Relaxed surfaces of La2AgO4 (I4/mmm)

Miller indices refer to the conventional cell with roughly a = 4.2 Å, c = 12.4 Å. A slab's termination, or an adsorbate's site, needn't be the most stable one. Unless it was free, the lattice is the bulk crystal's, which may come from another functional.

A (103) slab (8 Ag, 16 La and 32 O atoms), relaxed in r2SCAN with the first 22 atoms held:
56
Lattice="8.3101 0 0 -2.0775 8.7782 0 0 0 27.3439" pbc="T T F"
La 0 8.617 12.071
La 4.155 8.617 12.071
O 0 5.828 12.209
Ag 2.078 5.828 12.209
O 4.155 5.828 12.209
Ag 6.233 5.828 12.209
La 0 3.039 12.347
La 4.155 3.039 12.347
O 0 0.702 12.94
O 4.155 0.702 12.94
O 2.078 4.353 13.672
O 6.233 4.353 13.672
O 0 8.005 14.403
O 4.155 8.005 14.403
La 0 5.667 14.997
La 4.155 5.667 14.997
O 0 2.878 15.135
Ag 2.078 2.878 15.135
O 4.155 2.878 15.135
Ag 6.233 2.878 15.135
La 0 0.089 15.273
La 4.155 0.089 15.273
O -0.019 1.712 8.182
O 2.064 5.134 8.703
O 6.25 5.127 8.713
Ag 4.175 0.051 9.131
La 1.931 2.807 9.185
La 6.375 2.829 9.18
Ag -0.002 0.025 9.252
O 4.178 8.609 9.4
O -0.005 8.707 9.378
La 4.147 5.883 9.494
La 0.009 6.023 9.504
O 4.15 3.537 9.958
O 0.004 3.751 10.127
O 6.283 7.338 10.726
O 2.054 7.293 10.822
O 2.059 2.207 11.473
O 6.25 2.198 11.464
O 2.06 6.508 15.879
O 6.251 6.5 15.871
O 6.256 1.413 16.522
O 2.027 1.369 16.618
O -0.004 4.955 17.217
O 4.16 5.169 17.386
La -0.009 2.683 17.84
O 4.132 0.097 17.943
La 4.163 2.823 17.85
O 0.005 0 17.965
Ag 0.002 8.681 18.092
La 1.935 5.877 18.164
La 6.379 5.899 18.159
Ag 4.135 8.655 18.213
O 2.061 3.579 18.631
O 6.247 3.572 18.641
O 0.019 6.994 19.161

A (103) slab (4 Ag, 8 La and 16 O atoms), relaxed in r2SCAN with the first 12 atoms held:
28
Lattice="4.155 0 0 -2.0775 8.7782 0 0 0 26.6124" pbc="T T F"
O 2.078 2.177 11.477
La 0 8.617 12.071
O 0 5.828 12.209
Ag 2.078 5.828 12.209
La 0 3.039 12.347
O 0 0.702 12.94
O 2.078 4.353 13.672
O 0 8.005 14.403
La 0 5.667 14.997
O 0 2.878 15.135
Ag 2.078 2.878 15.135
La 0 0.089 15.273
O 0 1.646 8.251
O 2.078 5.098 8.668
La 2.078 2.748 9.124
Ag 2.078 8.766 9.292
La 0 5.884 9.437
O 0 8.591 9.467
O 0 3.729 10.154
O 2.078 7.327 10.799
O 2.078 6.472 15.882
O 2.078 1.412 16.567
O 0 5.152 17.383
La 0 2.742 17.79
La 2.078 5.923 18.096
O 2.078 8.564 18.12
Ag 0 8.625 18.326
O 2.078 3.593 18.594

A (105) slab (10 Ag, 20 La and 40 O atoms), relaxed in r2SCAN with the first 26 atoms held:
70
Lattice="8.3101 0 0 -2.0775 12.0878 0 0 0 26.2643" pbc="T T F"
La 0 2.207 11.528
La 4.155 2.207 11.528
O 2.078 11.883 11.539
O 6.233 11.883 11.539
O 0 4.947 12.07
Ag 2.078 4.947 12.07
O 4.155 4.947 12.07
Ag 6.233 4.947 12.07
La 0 7.686 12.611
La 4.155 7.686 12.611
O 0 10.098 12.601
O 4.155 10.098 12.601
O 2.078 3.161 13.132
O 6.233 3.161 13.132
O 2.078 8.313 13.663
O 6.233 8.313 13.663
La 2.078 10.724 13.653
La 6.233 10.724 13.653
O 0 1.376 14.195
Ag 2.078 1.376 14.195
O 4.155 1.376 14.195
Ag 6.233 1.376 14.195
La 0 4.116 14.736
La 4.155 4.116 14.736
O 0 6.527 14.726
O 4.155 6.527 14.726
O -0.001 1.901 7.275
Ag 6.228 12.057 7.856
La 1.901 2.865 8.411
La 6.409 2.868 8.41
O 2.049 5.169 8.482
O 6.259 5.173 8.482
O 6.216 10.466 9.117
O 2.095 10.368 9.218
O 4.156 3.329 9.328
La 4.154 5.687 9.451
La 0.003 5.852 9.498
O -0.001 3.51 9.578
Ag 6.218 8.522 9.806
Ag 2.087 8.517 9.891
O 4.128 8.303 10.033
O 0.023 8.391 10.034
O 2.064 1.588 10.383
O 6.245 1.588 10.384
La 0.023 11.146 10.466
La 4.132 11.16 10.465
O 2.038 6.754 11
O 6.249 6.77 10.991
O -0.016 11.641 15.276
O 4.192 11.656 15.264
La 2.1 7.251 15.799
La 6.209 7.264 15.799
O 2.065 4.735 15.881
O 6.245 4.734 15.882
O 6.209 10.019 16.229
O 2.104 10.107 16.232
Ag 4.145 9.893 16.374
Ag 0.013 9.887 16.458
O 0 2.813 16.686
La -0.002 0.47 16.767
La 4.154 0.635 16.812
O 4.153 2.992 16.937
O 4.137 8.042 17.046
O 0.015 7.943 17.148
O 2.05 1.149 17.785
O 6.26 1.153 17.781
La 1.9 3.454 17.855
La 6.408 3.457 17.854
Ag 0.003 6.352 18.409
O -0.001 4.42 18.991

A (101) slab (8 Ag, 16 La and 32 O atoms), relaxed in r2SCAN:
56
Lattice="4.155 0 0 0 13.0428 0 0 0 31.3942" pbc="T T F"
Ag 0 12.91 7.752
O 2.078 12.752 8.074
O 2.078 3.059 8.925
O 0 9.523 8.981
La 0 4.063 9.337
La 2.078 10.615 9.326
O 2.078 5.958 9.773
O 0 12.437 9.944
La 2.078 1.109 10.24
La 0 7.692 10.41
O 0 2.302 10.758
O 2.078 8.792 10.889
O 0 5.178 11.655
Ag 2.078 5.256 11.688
O 2.078 11.64 11.797
Ag 0 11.755 11.85
O 2.078 1.567 12.729
O 0 8.111 12.778
La 0 2.728 13.098
La 2.078 9.28 13.178
O 2.078 4.543 13.644
O 0 11.046 13.823
La 0 6.296 14.324
La 2.078 12.833 14.326
O 0 0.945 14.713
O 2.078 7.441 14.734
O 0 3.894 15.627
Ag 2.078 3.873 15.618
Ag 0 10.397 15.776
O 2.078 10.376 15.767
O 2.078 0.281 16.681
O 0 6.828 16.66
La 0 1.437 17.068
La 2.078 7.973 17.07
O 2.078 3.224 17.571
O 0 9.726 17.751
La 0 4.99 18.217
La 2.078 11.541 18.296
O 2.078 6.158 18.616
O 0 12.703 18.665
Ag 2.078 2.514 19.545
O 0 2.63 19.597
Ag 0 9.014 19.706
O 2.078 9.092 19.74
O 0 5.478 20.505
O 2.078 11.967 20.636
La 2.078 6.578 20.984
La 0 0.118 21.154
O 2.078 1.832 21.45
O 0 8.311 21.622
La 0 3.654 22.068
La 2.078 10.206 22.057
O 2.078 4.747 22.413
O 0 11.21 22.469
O 0 1.518 23.32
Ag 2.078 1.359 23.642

A (102) slab (6 Ag, 12 La and 24 O atoms), relaxed in r2SCAN with the first 19 atoms held:
42
Lattice="4.155 0 0 0 14.8966 0 0 0 25.9853" pbc="T T F"
O 2.078 0.247 11.268
O 0 3.971 11.268
Ag 2.078 3.971 11.268
O 2.078 7.696 11.268
O 0 11.42 11.268
La 0 1.264 11.952
La 2.078 12.969 12.31
O 2.078 2.813 12.993
O 0 6.537 12.993
Ag 0 10.261 12.993
O 2.078 10.261 12.993
O 0 13.985 12.993
La 2.078 7.553 13.676
La 0 4.361 14.034
O 0 1.654 14.717
Ag 2.078 1.654 14.717
O 2.078 5.378 14.717
O 0 9.102 14.717
O 2.078 12.826 14.717
O 2.078 2.505 8.036
La 0 3.442 8.708
La 2.078 0.302 8.982
Ag 0 12.532 9.227
O 2.078 12.743 9.36
O 0 1.248 9.527
O 2.078 5.106 9.526
O 0 8.885 9.677
La 2.078 9.823 10.332
La 0 6.711 10.618
La 0 13.825 15.534
La 2.078 10.712 15.738
O 2.078 8.098 16.229
O 2.078 0.487 16.35
O 0 4.138 16.309
O 0 11.591 16.34
Ag 0 7.938 16.444
La 2.078 5.251 17.142
La 0 2.12 17.466
O 0 6.54 17.801
O 0 14.568 18.012
O 2.078 3.081 18.06
Ag 2.078 14.306 18.281
